Relaxed structures from a DFT study of a neutral Sn atom on Si's site in clean Si(001)-2×1, strained by +1.5% in its plane

They can include metastable forms and reference structures, such as a clean host or a free molecule. Learned potentials proposed many of the starting structures, and made any amorphous part.

A slab (H32Si223Sn), relaxed in r2SCAN+rVV10 with the first 64 atoms held:
256
Lattice="15.6054 0 0 0 15.6054 0 0 0 30" pbc="T T F"
H 1.144 1.951 6
H 2.758 1.951 6
H 5.045 1.951 6
H 6.659 1.951 6
H 8.946 1.951 6
H 10.56 1.951 6
H 12.848 1.951 6
H 14.462 1.951 6
H 1.144 5.852 6
H 2.758 5.852 6
H 5.045 5.852 6
H 6.659 5.852 6
H 8.946 5.852 6
H 10.56 5.852 6
H 12.848 5.852 6
H 14.462 5.852 6
H 1.144 9.753 6
H 2.758 9.753 6
H 5.045 9.753 6
H 6.659 9.753 6
H 8.946 9.753 6
H 10.56 9.753 6
H 12.848 9.753 6
H 14.462 9.753 6
H 1.144 13.655 6
H 2.758 13.655 6
H 5.045 13.655 6
H 6.659 13.655 6
H 8.946 13.655 6
H 10.56 13.655 6
H 12.848 13.655 6
H 14.462 13.655 6
Si 0 1.951 6.955
Si 3.901 1.951 6.955
Si 7.803 1.951 6.955
Si 11.704 1.951 6.955
Si 0 5.852 6.955
Si 3.901 5.852 6.955
Si 7.803 5.852 6.955
Si 11.704 5.852 6.955
Si 0 9.753 6.955
Si 3.901 9.753 6.955
Si 7.803 9.753 6.955
Si 11.704 9.753 6.955
Si 0 13.655 6.955
Si 3.901 13.655 6.955
Si 7.803 13.655 6.955
Si 11.704 13.655 6.955
Si 0 0 8.3
Si 3.901 0 8.3
Si 7.803 0 8.3
Si 11.704 0 8.3
Si 0 3.901 8.3
Si 3.901 3.901 8.3
Si 7.803 3.901 8.3
Si 11.704 3.901 8.3
Si 0 7.803 8.3
Si 3.901 7.803 8.3
Si 7.803 7.803 8.3
Si 11.704 7.803 8.3
Si 0 11.704 8.3
Si 3.901 11.704 8.3
Si 7.803 11.704 8.3
Si 11.704 11.704 8.3
Si 1.951 0 9.639
Si 5.852 0 9.646
Si 9.753 0 9.639
Si 13.654 0 9.646
Si 1.951 3.901 9.639
Si 5.852 3.901 9.646
Si 9.754 3.901 9.639
Si 13.655 3.901 9.647
Si 1.951 7.803 9.639
Si 5.852 7.803 9.646
Si 9.753 7.803 9.639
Si 13.654 7.803 9.646
Si 1.951 11.704 9.639
Si 5.852 11.704 9.646
Si 9.753 11.704 9.639
Si 13.654 11.704 9.646
Si 1.951 1.951 10.979
Si 5.853 1.951 10.992
Si 9.753 1.951 10.979
Si 13.654 1.951 10.993
Si 1.951 5.852 10.979
Si 5.852 5.852 10.993
Si 9.753 5.852 10.979
Si 13.654 5.852 10.993
Si 1.952 9.753 10.979
Si 5.853 9.753 10.992
Si 9.753 9.753 10.979
Si 13.654 9.753 10.993
Si 1.952 13.655 10.979
Si 5.852 13.655 10.992
Si 9.752 13.655 10.978
Si 13.653 13.655 10.992
Si 0.009 1.951 12.329
Si 3.894 1.951 12.329
Si 7.811 1.951 12.33
Si 11.694 1.951 12.33
Si 0.008 5.851 12.328
Si 3.894 5.853 12.329
Si 7.811 5.851 12.33
Si 11.695 5.853 12.329
Si 0.009 9.753 12.328
Si 3.894 9.753 12.329
Si 7.811 9.753 12.33
Si 11.694 9.753 12.329
Si 0.008 13.654 12.326
Si 3.895 13.655 12.33
Si 7.811 13.654 12.329
Si 11.693 13.655 12.329
Si 3.896 0.001 13.675
Si 7.819 0 13.673
Si 11.693 0 13.674
Si 0.008 3.901 13.673
Si 3.886 3.902 13.672
Si 7.811 3.901 13.675
Si 11.686 3.902 13.673
Si 0.016 7.802 13.672
Si 3.894 7.803 13.675
Si 7.819 7.802 13.673
Si 11.694 7.803 13.674
Si 0.009 11.705 13.67
Si 3.888 11.703 13.672
Si 7.811 11.704 13.674
Si 11.685 11.704 13.672
Si 0.016 15.604 13.67
Si 1.955 -0.001 15.04
Si 5.86 0.001 14.993
Si 9.755 0.001 15.046
Si 1.947 3.902 15.042
Si 5.847 3.902 14.992
Si 9.748 3.902 15.046
Si 13.648 3.901 14.988
Si 1.955 7.803 15.042
Si 5.859 7.802 14.992
Si 9.756 7.802 15.046
Si 13.66 7.802 14.988
Si 1.947 11.707 15.039
Si 5.849 11.703 14.993
Si 9.747 11.703 15.046
Si 13.649 11.704 14.984
Si 13.66 15.603 14.986
Si 13.652 1.948 16.316
Si 5.854 1.953 16.326
Si 5.853 5.852 16.326
Si 13.653 5.851 16.321
Si 5.855 9.752 16.326
Si 13.653 9.755 16.316
Si 5.855 13.654 16.325
Si 13.657 13.653 16.317
Si 1.948 1.95 16.394
Si 9.75 1.952 16.403
Si 1.951 5.852 16.398
Si 9.752 5.851 16.403
Si 1.948 9.758 16.392
Si 9.751 9.752 16.403
Si 1.958 13.655 16.397
Si 9.752 13.654 16.4
Si 3.937 1.947 17.699
Si 11.745 1.947 17.702
Si 7.762 1.957 17.715
Si 15.561 1.951 17.697
Si 3.941 5.855 17.706
Si 7.761 5.851 17.712
Si 11.744 5.85 17.706
Si 15.563 5.851 17.701
Si 7.763 9.748 17.717
Si 3.937 9.762 17.696
Si 11.746 9.751 17.701
Si 15.562 9.757 17.697
Si 3.948 13.658 17.71
Si 7.763 13.653 17.711
Si 11.747 13.652 17.698
Si 15.571 13.654 17.695
Si 3.975 3.896 19.038
Si 11.785 3.896 19.046
Si 15.563 3.899 19.044
Si 3.922 7.817 19.04
Si 11.736 7.803 19.048
Si 15.514 7.805 19.036
Si 3.992 11.705 19.05
Si 11.791 11.703 19.041
Si 15.58 11.707 19.042
Si 11.743 15.599 19.042
Si 15.529 15.603 19.034
Si 3.941 0.005 19.055
Si 7.721 0.002 19.05
Si 7.769 3.907 19.068
Si 7.72 7.794 19.063
Si 7.773 11.701 19.059
Si 1.919 0.004 20.263
Si 1.973 3.9 20.257
Si 9.793 3.891 20.28
Si 1.905 7.813 20.257
Si 9.728 7.781 20.279
Si 1.99 11.707 20.263
Si 9.795 11.691 20.268
Si 9.727 15.595 20.259
Si 5.829 0.01 20.524
Si 5.862 3.894 20.511
Si 13.678 3.903 20.515
Si 5.801 7.821 20.507
Si 13.624 7.8 20.509
Si 5.887 11.704 20.525
Si 13.692 11.709 20.5
Si 13.636 15.598 20.496
Si 9.771 1.931 21.581
Si 1.954 1.954 21.578
Si 9.803 5.833 21.597
Si 1.895 5.856 21.558
Si 9.766 9.737 21.582
Si 1.952 9.758 21.58
Si 9.762 13.646 21.579
Si 1.956 13.658 21.576
Si 13.668 1.937 21.886
Si 5.865 1.96 21.93
Si 5.697 5.858 21.856
Si 13.642 5.855 21.914
Si 5.864 9.755 21.93
Si 13.666 9.76 21.885
Si 5.857 13.661 21.91
Si 13.664 13.655 21.894
Si 0.122 1.845 23.112
Si 7.96 1.83 23.129
Si 11.615 2.029 23.11
Si 3.779 2.061 23.125
Si 3.686 5.751 23.101
Si 0.097 5.956 23.114
Si 0.118 9.658 23.113
Si 7.958 9.712 23.135
Si 3.779 9.859 23.128
Si 11.609 9.852 23.102
Si 3.781 13.561 23.119
Si 11.598 13.55 23.112
Si 0.126 13.758 23.112
Si 7.928 13.788 23.125
Si 11.596 5.749 23.158
Sn 7.819 6.02 23.339
Si 2.899 0.007 23.848
Si 0.982 3.901 23.843
Si 2.863 7.818 23.847
Si 0.999 11.706 23.847
Si 8.832 11.764 23.819
Si 10.718 15.595 23.849
Si 10.738 7.829 23.89
Si 8.891 3.797 23.988
Si 0.673 0 24.527
Si 3.204 3.907 24.536
Si 0.64 7.808 24.529
Si 3.224 11.712 24.531
Si 11.054 11.703 24.526
Si 11.141 3.855 24.564
Si 8.492 15.602 24.555
Si 8.577 8.061 24.763

A slab (H32Si223Sn), relaxed in r2SCAN+rVV10 with the first 64 atoms held:
256
Lattice="15.6054 0 0 0 15.6054 0 0 0 30" pbc="T T F"
H 1.144 1.951 6
H 2.758 1.951 6
H 5.045 1.951 6
H 6.659 1.951 6
H 8.946 1.951 6
H 10.56 1.951 6
H 12.848 1.951 6
H 14.462 1.951 6
H 1.144 5.852 6
H 2.758 5.852 6
H 5.045 5.852 6
H 6.659 5.852 6
H 8.946 5.852 6
H 10.56 5.852 6
H 12.848 5.852 6
H 14.462 5.852 6
H 1.144 9.753 6
H 2.758 9.753 6
H 5.045 9.753 6
H 6.659 9.753 6
H 8.946 9.753 6
H 10.56 9.753 6
H 12.848 9.753 6
H 14.462 9.753 6
H 1.144 13.655 6
H 2.758 13.655 6
H 5.045 13.655 6
H 6.659 13.655 6
H 8.946 13.655 6
H 10.56 13.655 6
H 12.848 13.655 6
H 14.462 13.655 6
Si 0 1.951 6.955
Si 3.901 1.951 6.955
Si 7.803 1.951 6.955
Si 11.704 1.951 6.955
Si 0 5.852 6.955
Si 3.901 5.852 6.955
Si 7.803 5.852 6.955
Si 11.704 5.852 6.955
Si 0 9.753 6.955
Si 3.901 9.753 6.955
Si 7.803 9.753 6.955
Si 11.704 9.753 6.955
Si 0 13.655 6.955
Si 3.901 13.655 6.955
Si 7.803 13.655 6.955
Si 11.704 13.655 6.955
Si 0 0 8.3
Si 3.901 0 8.3
Si 7.803 0 8.3
Si 11.704 0 8.3
Si 0 3.901 8.3
Si 3.901 3.901 8.3
Si 7.803 3.901 8.3
Si 11.704 3.901 8.3
Si 0 7.803 8.3
Si 3.901 7.803 8.3
Si 7.803 7.803 8.3
Si 11.704 7.803 8.3
Si 0 11.704 8.3
Si 3.901 11.704 8.3
Si 7.803 11.704 8.3
Si 11.704 11.704 8.3
Si 1.951 0 9.639
Si 5.852 0 9.646
Si 9.754 0 9.639
Si 13.655 0.001 9.645
Si 1.95 3.901 9.639
Si 5.852 3.902 9.646
Si 9.753 3.901 9.639
Si 13.655 3.902 9.646
Si 1.951 7.803 9.639
Si 5.852 7.802 9.646
Si 9.754 7.803 9.639
Si 13.655 7.802 9.646
Si 1.95 11.704 9.639
Si 5.852 11.704 9.646
Si 9.753 11.704 9.639
Si 13.655 11.703 9.645
Si 1.951 1.951 10.979
Si 5.852 1.951 10.992
Si 9.753 1.951 10.979
Si 13.655 1.951 10.993
Si 1.951 5.852 10.979
Si 5.852 5.852 10.993
Si 9.753 5.852 10.979
Si 13.655 5.852 10.993
Si 1.951 9.753 10.979
Si 5.852 9.753 10.992
Si 9.753 9.753 10.979
Si 13.655 9.753 10.993
Si 1.95 13.655 10.979
Si 5.852 13.655 10.991
Si 9.754 13.655 10.979
Si 13.655 13.655 10.988
Si 0.009 1.951 12.33
Si 3.894 1.952 12.329
Si 7.81 1.95 12.329
Si 11.696 1.952 12.33
Si 0.008 5.852 12.33
Si 3.893 5.852 12.33
Si 7.811 5.852 12.33
Si 11.696 5.852 12.33
Si 0.008 9.752 12.33
Si 3.894 9.754 12.329
Si 7.81 9.752 12.329
Si 11.695 9.753 12.33
Si 0.005 13.654 12.326
Si 3.894 13.655 12.328
Si 7.81 13.655 12.328
Si 11.699 13.655 12.326
Si 3.886 0 13.671
Si 7.81 -0.001 13.673
Si 11.69 -0.001 13.67
Si 0.016 3.902 13.674
Si 3.894 3.902 13.675
Si 7.818 3.901 13.673
Si 11.695 3.903 13.675
Si 0.009 7.801 13.675
Si 3.886 7.803 13.673
Si 7.81 7.802 13.675
Si 11.688 7.802 13.674
Si 0.014 11.705 13.67
Si 3.894 11.705 13.673
Si 7.818 11.704 13.671
Si 11.698 11.706 13.671
Si 0.006 15.603 13.671
Si 5.846 0 14.992
Si 13.649 0.002 14.991
Si 1.956 3.901 15.045
Si 5.858 3.901 14.992
Si 9.756 3.902 15.045
Si 13.661 3.902 14.992
Si 1.948 7.802 15.045
Si 5.846 7.803 14.992
Si 9.748 7.803 15.045
Si 13.649 7.802 14.992
Si 1.953 11.707 15.037
Si 5.857 11.704 14.992
Si 9.76 11.709 15.037
Si 13.66 11.702 14.991
Si 1.944 15.601 15.037
Si 9.751 15.602 15.037
Si 5.852 1.95 16.325
Si 13.654 1.953 16.327
Si 5.852 5.852 16.325
Si 13.655 5.852 16.325
Si 5.852 9.754 16.325
Si 13.655 9.751 16.327
Si 5.852 13.655 16.326
Si 13.655 13.655 16.32
Si 1.945 1.943 16.39
Si 9.758 1.945 16.391
Si 1.954 5.852 16.404
Si 9.75 5.852 16.404
Si 1.946 9.759 16.391
Si 9.759 9.761 16.39
Si 1.955 13.654 16.397
Si 9.749 13.655 16.397
Si 3.93 1.94 17.694
Si 7.773 1.942 17.696
Si 11.742 1.953 17.707
Si 15.567 1.952 17.706
Si 3.946 5.849 17.713
Si 7.758 5.854 17.713
Si 11.742 5.85 17.706
Si 15.567 5.854 17.706
Si 3.931 9.762 17.696
Si 7.774 9.764 17.694
Si 11.742 9.752 17.706
Si 15.568 9.751 17.706
Si 3.944 13.652 17.711
Si 7.76 13.657 17.711
Si 11.741 13.655 17.698
Si 15.569 13.655 17.698
Si 3.919 3.882 19.039
Si 7.732 3.887 19.037
Si 15.526 3.905 19.05
Si 3.973 7.817 19.037
Si 7.785 7.822 19.039
Si 11.783 7.799 19.05
Si 11.734 11.708 19.044
Si 15.527 11.706 19.041
Si 11.783 15.603 19.041
Si 15.576 15.602 19.044
Si 3.986 -0.001 19.053
Si 7.767 0.002 19.059
Si 11.73 3.904 19.056
Si 15.579 7.8 19.056
Si 3.937 11.702 19.059
Si 7.718 11.705 19.053
Si 9.787 0.005 20.27
Si 1.916 3.903 20.284
Si 9.717 3.913 20.286
Si 1.987 7.791 20.286
Si 9.788 7.801 20.284
Si 1.917 11.699 20.27
Si 9.721 11.709 20.268
Si 1.983 15.601 20.267
Si 5.821 3.785 20.457
Si 13.625 3.901 20.509
Si 13.684 7.803 20.509
Si 5.883 7.918 20.457
Si 5.823 11.716 20.532
Si 13.626 11.712 20.496
Si 5.88 15.593 20.532
Si 13.684 15.597 20.496
Si 1.939 1.944 21.582
Si 9.756 1.955 21.587
Si 1.92 5.846 21.622
Si 9.784 5.858 21.622
Si 1.948 9.749 21.587
Si 9.765 9.76 21.582
Si 1.95 13.65 21.583
Si 9.754 13.659 21.583
Si 5.851 1.923 21.931
Si 13.654 1.937 21.88
Si 13.655 5.852 21.905
Si 5.853 9.78 21.931
Si 13.656 9.767 21.88
Si 5.852 13.655 21.919
Si 13.655 13.655 21.897
Sn 5.852 5.852 22.012
Si 11.6 1.845 23.102
Si 3.752 1.873 23.13
Si 0.099 2.034 23.107
Si 7.942 2.05 23.141
Si 0.085 5.739 23.141
Si 11.62 5.965 23.141
Si 3.762 9.654 23.141
Si 11.605 9.67 23.107
Si 7.952 9.83 23.129
Si 0.105 9.859 23.102
Si 0.116 13.544 23.116
Si 7.928 13.541 23.128
Si 3.775 13.768 23.128
Si 11.588 13.765 23.116
Si 8.088 5.72 23.294
Si 3.616 5.984 23.294
Si 2.886 11.716 23.844
Si 10.715 11.713 23.845
Si 0.989 15.596 23.845
Si 8.817 15.593 23.845
Si 2.805 3.892 23.926
Si 10.767 3.893 23.878
Si 0.937 7.811 23.878
Si 8.899 7.812 23.926
Si 3.21 0.012 24.535
Si 11.042 0.006 24.529
Si 0.662 11.697 24.53
Si 8.494 11.692 24.534
Si 8.573 3.83 24.639
Si 0.572 3.868 24.555
Si 11.132 7.836 24.555
Si 3.131 7.874 24.639

A slab (H32Si223Sn), relaxed in r2SCAN+rVV10 with the first 64 atoms held:
256
Lattice="15.6054 0 0 0 15.6054 0 0 0 30" pbc="T T F"
H 1.144 1.951 6
H 2.758 1.951 6
H 5.045 1.951 6
H 6.659 1.951 6
H 8.946 1.951 6
H 10.56 1.951 6
H 12.848 1.951 6
H 14.462 1.951 6
H 1.144 5.852 6
H 2.758 5.852 6
H 5.045 5.852 6
H 6.659 5.852 6
H 8.946 5.852 6
H 10.56 5.852 6
H 12.848 5.852 6
H 14.462 5.852 6
H 1.144 9.753 6
H 2.758 9.753 6
H 5.045 9.753 6
H 6.659 9.753 6
H 8.946 9.753 6
H 10.56 9.753 6
H 12.848 9.753 6
H 14.462 9.753 6
H 1.144 13.655 6
H 2.758 13.655 6
H 5.045 13.655 6
H 6.659 13.655 6
H 8.946 13.655 6
H 10.56 13.655 6
H 12.848 13.655 6
H 14.462 13.655 6
Si 0 1.951 6.955
Si 3.901 1.951 6.955
Si 7.803 1.951 6.955
Si 11.704 1.951 6.955
Si 0 5.852 6.955
Si 3.901 5.852 6.955
Si 7.803 5.852 6.955
Si 11.704 5.852 6.955
Si 0 9.753 6.955
Si 3.901 9.753 6.955
Si 7.803 9.753 6.955
Si 11.704 9.753 6.955
Si 0 13.655 6.955
Si 3.901 13.655 6.955
Si 7.803 13.655 6.955
Si 11.704 13.655 6.955
Si 0 0 8.3
Si 3.901 0 8.3
Si 7.803 0 8.3
Si 11.704 0 8.3
Si 0 3.901 8.3
Si 3.901 3.901 8.3
Si 7.803 3.901 8.3
Si 11.704 3.901 8.3
Si 0 7.803 8.3
Si 3.901 7.803 8.3
Si 7.803 7.803 8.3
Si 11.704 7.803 8.3
Si 0 11.704 8.3
Si 3.901 11.704 8.3
Si 7.803 11.704 8.3
Si 11.704 11.704 8.3
Si 1.95 0 9.639
Si 5.852 0 9.646
Si 9.753 0 9.639
Si 13.655 0.001 9.645
Si 1.951 3.901 9.639
Si 5.852 3.902 9.646
Si 9.754 3.901 9.639
Si 13.655 3.902 9.646
Si 1.95 7.803 9.639
Si 5.852 7.802 9.646
Si 9.753 7.803 9.639
Si 13.655 7.802 9.646
Si 1.951 11.704 9.639
Si 5.852 11.704 9.646
Si 9.754 11.704 9.639
Si 13.655 11.703 9.645
Si 1.951 1.951 10.979
Si 5.852 1.951 10.992
Si 9.753 1.951 10.979
Si 13.655 1.951 10.993
Si 1.951 5.852 10.979
Si 5.852 5.852 10.993
Si 9.753 5.852 10.979
Si 13.655 5.852 10.993
Si 1.951 9.753 10.979
Si 5.852 9.753 10.992
Si 9.753 9.753 10.979
Si 13.655 9.753 10.993
Si 1.95 13.655 10.979
Si 5.852 13.655 10.991
Si 9.754 13.655 10.979
Si 13.655 13.655 10.988
Si 0.008 1.951 12.33
Si 3.894 1.951 12.329
Si 7.81 1.951 12.329
Si 11.695 1.951 12.33
Si 0.008 5.852 12.33
Si 3.893 5.853 12.33
Si 7.811 5.851 12.33
Si 11.696 5.853 12.33
Si 0.009 9.753 12.33
Si 3.894 9.753 12.329
Si 7.81 9.753 12.329
Si 11.696 9.753 12.33
Si 0.005 13.654 12.325
Si 3.894 13.655 12.328
Si 7.81 13.654 12.328
Si 11.699 13.655 12.325
Si 3.894 0 13.673
Si 7.818 -0.001 13.671
Si 0.009 3.902 13.675
Si 3.886 3.902 13.673
Si 7.81 3.901 13.675
Si 11.688 3.902 13.674
Si 0.016 7.802 13.674
Si 3.894 7.803 13.675
Si 7.818 7.802 13.673
Si 11.695 7.802 13.675
Si 0.006 11.706 13.671
Si 3.886 11.705 13.671
Si 7.81 11.704 13.673
Si 11.69 11.706 13.67
Si 0.014 15.603 13.67
Si 11.698 15.604 13.671
Si 5.858 0 14.992
Si 13.66 0.002 14.991
Si 1.948 3.902 15.045
Si 5.846 3.901 14.992
Si 9.748 3.901 15.045
Si 13.649 3.902 14.992
Si 1.956 7.803 15.045
Si 5.858 7.803 14.992
Si 9.756 7.802 15.045
Si 13.661 7.802 14.992
Si 1.944 11.709 15.037
Si 5.846 11.704 14.992
Si 9.751 11.707 15.037
Si 13.649 11.702 14.991
Si 1.953 15.602 15.037
Si 9.76 15.601 15.037
Si 5.852 1.95 16.325
Si 13.655 1.953 16.326
Si 5.852 5.852 16.325
Si 13.655 5.852 16.326
Si 5.852 9.754 16.325
Si 13.654 9.751 16.326
Si 5.852 13.655 16.326
Si 13.655 13.655 16.321
Si 1.946 1.945 16.391
Si 9.759 1.943 16.39
Si 1.954 5.852 16.403
Si 9.75 5.852 16.404
Si 1.945 9.761 16.39
Si 9.758 9.759 16.391
Si 1.955 13.655 16.397
Si 9.749 13.654 16.397
Si 3.931 1.941 17.696
Si 7.774 1.94 17.694
Si 11.742 1.951 17.706
Si 15.568 1.954 17.706
Si 3.946 5.854 17.713
Si 7.758 5.85 17.713
Si 11.742 5.853 17.706
Si 15.567 5.851 17.706
Si 11.742 9.75 17.706
Si 3.93 9.763 17.694
Si 7.773 9.763 17.696
Si 15.567 9.753 17.706
Si 3.944 13.656 17.711
Si 7.76 13.653 17.711
Si 11.741 13.654 17.698
Si 15.569 13.656 17.698
Si 15.527 -0.001 19.041
Si 3.972 3.886 19.037
Si 7.785 3.882 19.039
Si 11.783 3.904 19.05
Si 3.919 7.821 19.039
Si 7.732 7.818 19.037
Si 15.526 7.8 19.05
Si 11.783 11.705 19.041
Si 15.576 11.708 19.044
Si 11.734 15.601 19.044
Si 3.937 0.002 19.059
Si 7.718 0 19.053
Si 15.579 3.905 19.056
Si 11.73 7.799 19.056
Si 3.986 11.704 19.053
Si 7.767 11.702 19.059
Si 1.917 0.005 20.27
Si 1.987 3.912 20.286
Si 9.788 3.903 20.284
Si 1.916 7.801 20.284
Si 9.717 7.792 20.286
Si 1.983 11.708 20.268
Si 9.787 11.698 20.27
Si 9.721 15.601 20.268
Si 5.883 3.786 20.457
Si 13.684 3.902 20.509
Si 13.625 7.802 20.509
Si 5.821 7.918 20.457
Si 5.881 11.716 20.532
Si 13.684 11.713 20.496
Si 5.823 15.593 20.532
Si 13.626 15.597 20.497
Si 9.764 1.944 21.582
Si 1.947 1.955 21.587
Si 9.784 5.846 21.622
Si 1.92 5.858 21.621
Si 9.757 9.749 21.588
Si 1.939 9.76 21.582
Si 1.95 13.659 21.583
Si 9.754 13.65 21.582
Si 5.853 1.924 21.931
Si 13.656 1.937 21.881
Si 13.655 5.852 21.905
Si 5.851 9.78 21.931
Si 13.654 9.767 21.88
Si 5.852 13.655 21.919
Si 13.655 13.655 21.897
Sn 5.852 5.852 22.012
Si 0.104 1.842 23.103
Si 7.951 1.873 23.13
Si 11.604 2.036 23.107
Si 3.762 2.052 23.141
Si 11.619 5.741 23.141
Si 0.085 5.963 23.141
Si 0.099 9.668 23.107
Si 7.943 9.652 23.142
Si 3.752 9.832 23.13
Si 11.6 9.861 23.103
Si 3.775 13.543 23.128
Si 11.587 13.546 23.116
Si 0.117 13.764 23.116
Si 7.929 13.766 23.128
Si 3.615 5.722 23.294
Si 8.088 5.983 23.293
Si 0.989 11.711 23.845
Si 8.818 11.714 23.845
Si 2.887 15.594 23.845
Si 10.715 15.598 23.845
Si 0.936 3.891 23.878
Si 8.899 3.891 23.926
Si 2.804 7.814 23.927
Si 10.77 7.813 23.879
Si 0.662 0.004 24.531
Si 8.494 0.011 24.534
Si 3.21 11.693 24.535
Si 11.043 11.7 24.53
Si 3.131 3.831 24.638
Si 11.132 3.87 24.554
Si 0.57 7.834 24.555
Si 8.575 7.873 24.638
